Relaxed structures from a DFT study of Cu (Fm-3m); in uniaxial strain normal to (110)

They can include metastable forms, forms that only their symmetry keeps from distorting, and reference structures, such as a clean host or a free molecule. Many lattices were held, and may come from another functional.

The crystal (Cu), relaxed in r2SCAN with its uniaxial tensile strain held at 1.2% and no other strain:
{"group": "Immm", "cell": {"a": 2.527, "b": 2.557, "c": 3.573}, "sites": [["Cu", "2a", 0, 0, 0]]}

The crystal (Cu), relaxed in r2SCAN with its uniaxial tensile strain held at 3% and no other strain:
{"group": "Immm", "cell": {"a": 2.527, "b": 2.603, "c": 3.573}, "sites": [["Cu", "2a", 0, 0, 0]]}

The crystal (Cu), relaxed in r2SCAN with its uniaxial tensile strain held at 6% and no other strain:
{"group": "Immm", "cell": {"a": 2.527, "b": 2.678, "c": 3.573}, "sites": [["Cu", "2a", 0, 0, 0]]}

The crystal (Cu), relaxed in r2SCAN with its uniaxial tensile strain held at 9% and no other strain:
{"group": "Immm", "cell": {"a": 2.527, "b": 2.754, "c": 3.573}, "sites": [["Cu", "2a", 0, 0, 0]]}

The crystal (Cu), relaxed in r2SCAN with its uniaxial tensile strain held at 12% and no other strain:
{"group": "Immm", "cell": {"a": 2.527, "b": 2.83, "c": 3.573}, "sites": [["Cu", "2a", 0, 0, 0]]}

The crystal (Cu), relaxed in r2SCAN with its uniaxial tensile strain held at 15% and no other strain:
{"group": "Immm", "cell": {"a": 2.527, "b": 2.906, "c": 3.573}, "sites": [["Cu", "2a", 0, 0, 0]]}

The crystal (Cu), relaxed in r2SCAN with its uniaxial tensile strain held at 18% and no other strain:
{"group": "Immm", "cell": {"a": 2.527, "b": 2.982, "c": 3.573}, "sites": [["Cu", "2a", 0, 0, 0]]}

The crystal (Cu), relaxed in r2SCAN with its uniaxial tensile strain held at 21% and no other strain:
{"group": "Immm", "cell": {"a": 2.527, "b": 3.057, "c": 3.573}, "sites": [["Cu", "2a", 0, 0, 0]]}

The crystal (Cu), relaxed in r2SCAN with its uniaxial tensile strain held at 24% and no other strain:
{"group": "Immm", "cell": {"a": 2.527, "b": 3.133, "c": 3.573}, "sites": [["Cu", "2a", 0, 0, 0]]}

The crystal (Cu), relaxed in r2SCAN with its uniaxial tensile strain held at 27% and no other strain:
{"group": "Immm", "cell": {"a": 2.527, "b": 3.209, "c": 3.573}, "sites": [["Cu", "2a", 0, 0, 0]]}

The crystal (Cu), relaxed in r2SCAN with its uniaxial tensile strain held at 30% and no other strain:
{"group": "Immm", "cell": {"a": 2.527, "b": 3.285, "c": 3.573}, "sites": [["Cu", "2a", 0, 0, 0]]}

The crystal (Cu), relaxed in r2SCAN with its uniaxial tensile strain held at 33% and no other strain:
{"group": "Immm", "cell": {"a": 2.527, "b": 3.361, "c": 3.573}, "sites": [["Cu", "2a", 0, 0, 0]]}

The crystal (Cu), relaxed in r2SCAN with its uniaxial tensile strain held at 36% and no other strain:
{"group": "Immm", "cell": {"a": 2.527, "b": 3.436, "c": 3.573}, "sites": [["Cu", "2a", 0, 0, 0]]}

The crystal (Cu), relaxed in r2SCAN with its uniaxial tensile strain held at 39% and no other strain:
{"group": "Immm", "cell": {"a": 2.527, "b": 3.512, "c": 3.573}, "sites": [["Cu", "2a", 0, 0, 0]]}

The crystal (Cu), relaxed in r2SCAN with its uniaxial tensile strain held at 42% and no other strain:
{"group": "Immm", "cell": {"a": 2.527, "b": 3.573, "c": 3.588}, "sites": [["Cu", "2a", 0, 0, 0]]}

The crystal (Cu), relaxed in r2SCAN with its uniaxial tensile strain held at 45% and no other strain:
{"group": "Immm", "cell": {"a": 2.527, "b": 3.573, "c": 3.664}, "sites": [["Cu", "2a", 0, 0, 0]]}

The crystal (Cu), relaxed in r2SCAN with its uniaxial tensile strain held at 48% and no other strain:
{"group": "Immm", "cell": {"a": 2.527, "b": 3.573, "c": 3.74}, "sites": [["Cu", "2a", 0, 0, 0]]}

The crystal (Cu), relaxed in r2SCAN with its uniaxial tensile strain held at 51% and no other strain:
{"group": "Immm", "cell": {"a": 2.527, "b": 3.573, "c": 3.815}, "sites": [["Cu", "2a", 0, 0, 0]]}

The crystal (Cu), relaxed in r2SCAN with its uniaxial tensile strain held at 54% and no other strain:
{"group": "Immm", "cell": {"a": 2.527, "b": 3.573, "c": 3.891}, "sites": [["Cu", "2a", 0, 0, 0]]}

The crystal (Cu), relaxed in r2SCAN with its uniaxial tensile strain held at 57% and no other strain:
{"group": "Immm", "cell": {"a": 2.527, "b": 3.573, "c": 3.967}, "sites": [["Cu", "2a", 0, 0, 0]]}

The crystal (Cu), relaxed in r2SCAN with its uniaxial tensile strain held at 60% and no other strain:
{"group": "Immm", "cell": {"a": 2.527, "b": 3.573, "c": 4.043}, "sites": [["Cu", "2a", 0, 0, 0]]}

The crystal (Cu), relaxed in r2SCAN with its uniaxial tensile strain held at 63% and no other strain:
{"group": "Immm", "cell": {"a": 2.527, "b": 3.573, "c": 4.119}, "sites": [["Cu", "2a", 0, 0, 0]]}

The crystal (Cu), relaxed in PBEsol with its uniaxial tensile strain held at 1.2% and no other strain:
{"group": "Immm", "cell": {"a": 2.52, "b": 2.55, "c": 3.563}, "sites": [["Cu", "2a", 0, 0, 0]]}

The crystal (Cu), relaxed in PBEsol with its uniaxial tensile strain held at 3% and no other strain:
{"group": "Immm", "cell": {"a": 2.52, "b": 2.595, "c": 3.563}, "sites": [["Cu", "2a", 0, 0, 0]]}

The crystal (Cu), relaxed in PBEsol with its uniaxial tensile strain held at 6% and no other strain:
{"group": "Immm", "cell": {"a": 2.52, "b": 2.671, "c": 3.563}, "sites": [["Cu", "2a", 0, 0, 0]]}

The crystal (Cu), relaxed in PBEsol with its uniaxial tensile strain held at 9% and no other strain:
{"group": "Immm", "cell": {"a": 2.52, "b": 2.746, "c": 3.563}, "sites": [["Cu", "2a", 0, 0, 0]]}

The crystal (Cu), relaxed in PBEsol with its uniaxial tensile strain held at 12% and no other strain:
{"group": "Immm", "cell": {"a": 2.52, "b": 2.822, "c": 3.563}, "sites": [["Cu", "2a", 0, 0, 0]]}

The crystal (Cu), relaxed in PBEsol with its uniaxial tensile strain held at 15% and no other strain:
{"group": "Immm", "cell": {"a": 2.52, "b": 2.897, "c": 3.563}, "sites": [["Cu", "2a", 0, 0, 0]]}

The crystal (Cu), relaxed in PBEsol with its uniaxial tensile strain held at 18% and no other strain:
{"group": "Immm", "cell": {"a": 2.52, "b": 2.973, "c": 3.563}, "sites": [["Cu", "2a", 0, 0, 0]]}

The crystal (Cu), relaxed in PBEsol with its uniaxial tensile strain held at 21% and no other strain:
{"group": "Immm", "cell": {"a": 2.52, "b": 3.049, "c": 3.563}, "sites": [["Cu", "2a", 0, 0, 0]]}

The crystal (Cu), relaxed in PBEsol with its uniaxial tensile strain held at 24% and no other strain:
{"group": "Immm", "cell": {"a": 2.52, "b": 3.124, "c": 3.563}, "sites": [["Cu", "2a", 0, 0, 0]]}

The crystal (Cu), relaxed in PBEsol with its uniaxial tensile strain held at 27% and no other strain:
{"group": "Immm", "cell": {"a": 2.52, "b": 3.2, "c": 3.563}, "sites": [["Cu", "2a", 0, 0, 0]]}

The crystal (Cu), relaxed in PBEsol with its uniaxial tensile strain held at 30% and no other strain:
{"group": "Immm", "cell": {"a": 2.52, "b": 3.275, "c": 3.563}, "sites": [["Cu", "2a", 0, 0, 0]]}

The crystal (Cu), relaxed in PBEsol with its uniaxial tensile strain held at 33% and no other strain:
{"group": "Immm", "cell": {"a": 2.52, "b": 3.351, "c": 3.563}, "sites": [["Cu", "2a", 0, 0, 0]]}

The crystal (Cu), relaxed in PBEsol with its uniaxial tensile strain held at 36% and no other strain:
{"group": "Immm", "cell": {"a": 2.52, "b": 3.427, "c": 3.563}, "sites": [["Cu", "2a", 0, 0, 0]]}

The crystal (Cu), relaxed in PBEsol with its uniaxial tensile strain held at 39% and no other strain:
{"group": "Immm", "cell": {"a": 2.52, "b": 3.502, "c": 3.563}, "sites": [["Cu", "2a", 0, 0, 0]]}

The crystal (Cu), relaxed in PBEsol with its uniaxial tensile strain held at 42% and no other strain:
{"group": "Immm", "cell": {"a": 2.52, "b": 3.563, "c": 3.578}, "sites": [["Cu", "2a", 0, 0, 0]]}

The crystal (Cu), relaxed in PBEsol with its uniaxial tensile strain held at 45% and no other strain:
{"group": "Immm", "cell": {"a": 2.52, "b": 3.563, "c": 3.653}, "sites": [["Cu", "2a", 0, 0, 0]]}

The crystal (Cu), relaxed in PBEsol with its uniaxial tensile strain held at 48% and no other strain:
{"group": "Immm", "cell": {"a": 2.52, "b": 3.563, "c": 3.729}, "sites": [["Cu", "2a", 0, 0, 0]]}

The crystal (Cu), relaxed in PBEsol with its uniaxial tensile strain held at 51% and no other strain:
{"group": "Immm", "cell": {"a": 2.52, "b": 3.563, "c": 3.805}, "sites": [["Cu", "2a", 0, 0, 0]]}

The crystal (Cu), relaxed in PBEsol with its uniaxial tensile strain held at 54% and no other strain:
{"group": "Immm", "cell": {"a": 2.52, "b": 3.563, "c": 3.88}, "sites": [["Cu", "2a", 0, 0, 0]]}

The crystal (Cu), relaxed in PBEsol with its uniaxial tensile strain held at 57% and no other strain:
{"group": "Immm", "cell": {"a": 2.52, "b": 3.563, "c": 3.956}, "sites": [["Cu", "2a", 0, 0, 0]]}

The crystal (Cu), relaxed in PBEsol with its uniaxial tensile strain held at 60% and no other strain:
{"group": "Immm", "cell": {"a": 2.52, "b": 3.563, "c": 4.031}, "sites": [["Cu", "2a", 0, 0, 0]]}

The crystal (Cu), relaxed in RPBE with its uniaxial tensile strain held at 1.2% and no other strain:
{"group": "Immm", "cell": {"a": 2.597, "b": 2.628, "c": 3.673}, "sites": [["Cu", "2a", 0, 0, 0]]}

The crystal (Cu), relaxed in RPBE with its uniaxial tensile strain held at 3% and no other strain:
{"group": "Immm", "cell": {"a": 2.597, "b": 2.675, "c": 3.673}, "sites": [["Cu", "2a", 0, 0, 0]]}

The crystal (Cu), relaxed in RPBE with its uniaxial tensile strain held at 6% and no other strain:
{"group": "Immm", "cell": {"a": 2.597, "b": 2.753, "c": 3.673}, "sites": [["Cu", "2a", 0, 0, 0]]}

The crystal (Cu), relaxed in RPBE with its uniaxial tensile strain held at 9% and no other strain:
{"group": "Immm", "cell": {"a": 2.597, "b": 2.831, "c": 3.673}, "sites": [["Cu", "2a", 0, 0, 0]]}

The crystal (Cu), relaxed in RPBE with its uniaxial tensile strain held at 12% and no other strain:
{"group": "Immm", "cell": {"a": 2.597, "b": 2.909, "c": 3.673}, "sites": [["Cu", "2a", 0, 0, 0]]}

The crystal (Cu), relaxed in RPBE with its uniaxial tensile strain held at 15% and no other strain:
{"group": "Immm", "cell": {"a": 2.597, "b": 2.987, "c": 3.673}, "sites": [["Cu", "2a", 0, 0, 0]]}

The crystal (Cu), relaxed in RPBE with its uniaxial tensile strain held at 18% and no other strain:
{"group": "Immm", "cell": {"a": 2.597, "b": 3.065, "c": 3.673}, "sites": [["Cu", "2a", 0, 0, 0]]}

The crystal (Cu), relaxed in RPBE with its uniaxial tensile strain held at 21% and no other strain:
{"group": "Immm", "cell": {"a": 2.597, "b": 3.143, "c": 3.673}, "sites": [["Cu", "2a", 0, 0, 0]]}

The crystal (Cu), relaxed in RPBE with its uniaxial tensile strain held at 24% and no other strain:
{"group": "Immm", "cell": {"a": 2.597, "b": 3.22, "c": 3.673}, "sites": [["Cu", "2a", 0, 0, 0]]}

The crystal (Cu), relaxed in RPBE with its uniaxial tensile strain held at 27% and no other strain:
{"group": "Immm", "cell": {"a": 2.597, "b": 3.298, "c": 3.673}, "sites": [["Cu", "2a", 0, 0, 0]]}

The crystal (Cu), relaxed in RPBE with its uniaxial tensile strain held at 30% and no other strain:
{"group": "Immm", "cell": {"a": 2.597, "b": 3.376, "c": 3.673}, "sites": [["Cu", "2a", 0, 0, 0]]}

The crystal (Cu), relaxed in RPBE with its uniaxial tensile strain held at 33% and no other strain:
{"group": "Immm", "cell": {"a": 2.597, "b": 3.454, "c": 3.673}, "sites": [["Cu", "2a", 0, 0, 0]]}

The crystal (Cu), relaxed in RPBE with its uniaxial tensile strain held at 36% and no other strain:
{"group": "Immm", "cell": {"a": 2.597, "b": 3.532, "c": 3.673}, "sites": [["Cu", "2a", 0, 0, 0]]}

The crystal (Cu), relaxed in RPBE with its uniaxial tensile strain held at 39% and no other strain:
{"group": "Immm", "cell": {"a": 2.597, "b": 3.61, "c": 3.673}, "sites": [["Cu", "2a", 0, 0, 0]]}

The crystal (Cu), relaxed in RPBE with its uniaxial tensile strain held at 42% and no other strain:
{"group": "Immm", "cell": {"a": 2.597, "b": 3.673, "c": 3.688}, "sites": [["Cu", "2a", 0, 0, 0]]}

The crystal (Cu), relaxed in RPBE with its uniaxial tensile strain held at 45% and no other strain:
{"group": "Immm", "cell": {"a": 2.597, "b": 3.673, "c": 3.766}, "sites": [["Cu", "2a", 0, 0, 0]]}

The crystal (Cu), relaxed in RPBE with its uniaxial tensile strain held at 48% and no other strain:
{"group": "Immm", "cell": {"a": 2.597, "b": 3.673, "c": 3.844}, "sites": [["Cu", "2a", 0, 0, 0]]}

The crystal (Cu), relaxed in RPBE with its uniaxial tensile strain held at 51% and no other strain:
{"group": "Immm", "cell": {"a": 2.597, "b": 3.673, "c": 3.922}, "sites": [["Cu", "2a", 0, 0, 0]]}

The crystal (Cu), relaxed in RPBE with its uniaxial tensile strain held at 54% and no other strain:
{"group": "Immm", "cell": {"a": 2.597, "b": 3.673, "c": 4.0}, "sites": [["Cu", "2a", 0, 0, 0]]}

The crystal (Cu), relaxed in RPBE with its uniaxial tensile strain held at 57% and no other strain:
{"group": "Immm", "cell": {"a": 2.597, "b": 3.673, "c": 4.078}, "sites": [["Cu", "2a", 0, 0, 0]]}

The crystal (Cu), relaxed in RPBE with its uniaxial tensile strain held at 16.5% and no other strain:
{"group": "Immm", "cell": {"a": 2.597, "b": 3.026, "c": 3.673}, "sites": [["Cu", "2a", 0, 0, 0]]}

The crystal (Cu), relaxed in RPBE with its uniaxial tensile strain held at 15.75% and no other strain:
{"group": "Immm", "cell": {"a": 2.597, "b": 3.006, "c": 3.673}, "sites": [["Cu", "2a", 0, 0, 0]]}

The crystal (Cu), relaxed in RPBE with its uniaxial tensile strain held at 17.25% and no other strain:
{"group": "Immm", "cell": {"a": 2.597, "b": 3.045, "c": 3.673}, "sites": [["Cu", "2a", 0, 0, 0]]}

The crystal (Cu), relaxed in RPBE with its uniaxial tensile strain held at 19.5% and no other strain:
{"group": "Immm", "cell": {"a": 2.597, "b": 3.104, "c": 3.673}, "sites": [["Cu", "2a", 0, 0, 0]]}

The crystal (Cu), relaxed in RPBE with its uniaxial tensile strain held at 18.75% and no other strain:
{"group": "Immm", "cell": {"a": 2.597, "b": 3.084, "c": 3.673}, "sites": [["Cu", "2a", 0, 0, 0]]}

The crystal (Cu), relaxed in RPBE with its uniaxial tensile strain held at 20.25% and no other strain:
{"group": "Immm", "cell": {"a": 2.597, "b": 3.123, "c": 3.673}, "sites": [["Cu", "2a", 0, 0, 0]]}

The crystal (Cu), relaxed in RPBE with its uniaxial tensile strain held at 22.5% and no other strain:
{"group": "Immm", "cell": {"a": 2.597, "b": 3.182, "c": 3.673}, "sites": [["Cu", "2a", 0, 0, 0]]}

The crystal (Cu), relaxed in RPBE with its uniaxial tensile strain held at 21.75% and no other strain:
{"group": "Immm", "cell": {"a": 2.597, "b": 3.162, "c": 3.673}, "sites": [["Cu", "2a", 0, 0, 0]]}

The crystal (Cu), relaxed in RPBE with its uniaxial tensile strain held at 23.25% and no other strain:
{"group": "Immm", "cell": {"a": 2.597, "b": 3.201, "c": 3.673}, "sites": [["Cu", "2a", 0, 0, 0]]}

The crystal (Cu), relaxed in RPBE with its uniaxial tensile strain held at 25.5% and no other strain:
{"group": "Immm", "cell": {"a": 2.597, "b": 3.259, "c": 3.673}, "sites": [["Cu", "2a", 0, 0, 0]]}

The crystal (Cu), relaxed in RPBE with its uniaxial tensile strain held at 24.75% and no other strain:
{"group": "Immm", "cell": {"a": 2.597, "b": 3.24, "c": 3.673}, "sites": [["Cu", "2a", 0, 0, 0]]}

The crystal (Cu), relaxed in RPBE with its uniaxial tensile strain held at 26.25% and no other strain:
{"group": "Immm", "cell": {"a": 2.597, "b": 3.279, "c": 3.673}, "sites": [["Cu", "2a", 0, 0, 0]]}

The crystal (Cu), relaxed in RPBE with its uniaxial tensile strain held at 28.5% and no other strain:
{"group": "Immm", "cell": {"a": 2.597, "b": 3.337, "c": 3.673}, "sites": [["Cu", "2a", 0, 0, 0]]}

The crystal (Cu), relaxed in RPBE with its uniaxial tensile strain held at 27.75% and no other strain:
{"group": "Immm", "cell": {"a": 2.597, "b": 3.318, "c": 3.673}, "sites": [["Cu", "2a", 0, 0, 0]]}

The crystal (Cu), relaxed in RPBE with its uniaxial tensile strain held at 29.25% and no other strain:
{"group": "Immm", "cell": {"a": 2.597, "b": 3.357, "c": 3.673}, "sites": [["Cu", "2a", 0, 0, 0]]}

The crystal (Cu), relaxed in RPBE with its uniaxial tensile strain held at 31.5% and no other strain:
{"group": "Immm", "cell": {"a": 2.597, "b": 3.415, "c": 3.673}, "sites": [["Cu", "2a", 0, 0, 0]]}

The crystal (Cu), relaxed in RPBE with its uniaxial tensile strain held at 30.75% and no other strain:
{"group": "Immm", "cell": {"a": 2.597, "b": 3.396, "c": 3.673}, "sites": [["Cu", "2a", 0, 0, 0]]}

The crystal (Cu), relaxed in RPBE with its uniaxial tensile strain held at 32.25% and no other strain:
{"group": "Immm", "cell": {"a": 2.597, "b": 3.435, "c": 3.673}, "sites": [["Cu", "2a", 0, 0, 0]]}

The crystal (Cu), relaxed in RPBE with its uniaxial tensile strain held at 34.5% and no other strain:
{"group": "Immm", "cell": {"a": 2.597, "b": 3.493, "c": 3.673}, "sites": [["Cu", "2a", 0, 0, 0]]}

The crystal (Cu), relaxed in RPBE with its uniaxial tensile strain held at 33.75% and no other strain:
{"group": "Immm", "cell": {"a": 2.597, "b": 3.474, "c": 3.673}, "sites": [["Cu", "2a", 0, 0, 0]]}

The crystal (Cu), relaxed in RPBE with its uniaxial tensile strain held at 35.25% and no other strain:
{"group": "Immm", "cell": {"a": 2.597, "b": 3.513, "c": 3.673}, "sites": [["Cu", "2a", 0, 0, 0]]}

The crystal (Cu), relaxed in RPBE with its uniaxial tensile strain held at 37.5% and no other strain:
{"group": "Immm", "cell": {"a": 2.597, "b": 3.571, "c": 3.673}, "sites": [["Cu", "2a", 0, 0, 0]]}

The crystal (Cu), relaxed in RPBE with its uniaxial tensile strain held at 36.75% and no other strain:
{"group": "Immm", "cell": {"a": 2.597, "b": 3.552, "c": 3.673}, "sites": [["Cu", "2a", 0, 0, 0]]}

The crystal (Cu), relaxed in RPBE with its uniaxial tensile strain held at 38.25% and no other strain:
{"group": "Immm", "cell": {"a": 2.597, "b": 3.591, "c": 3.673}, "sites": [["Cu", "2a", 0, 0, 0]]}

The crystal (Cu), relaxed in RPBE with its uniaxial tensile strain held at 40.5% and no other strain:
{"group": "Immm", "cell": {"a": 2.597, "b": 3.649, "c": 3.673}, "sites": [["Cu", "2a", 0, 0, 0]]}

The crystal (Cu), relaxed in RPBE with its uniaxial tensile strain held at 39.75% and no other strain:
{"group": "Immm", "cell": {"a": 2.597, "b": 3.63, "c": 3.673}, "sites": [["Cu", "2a", 0, 0, 0]]}
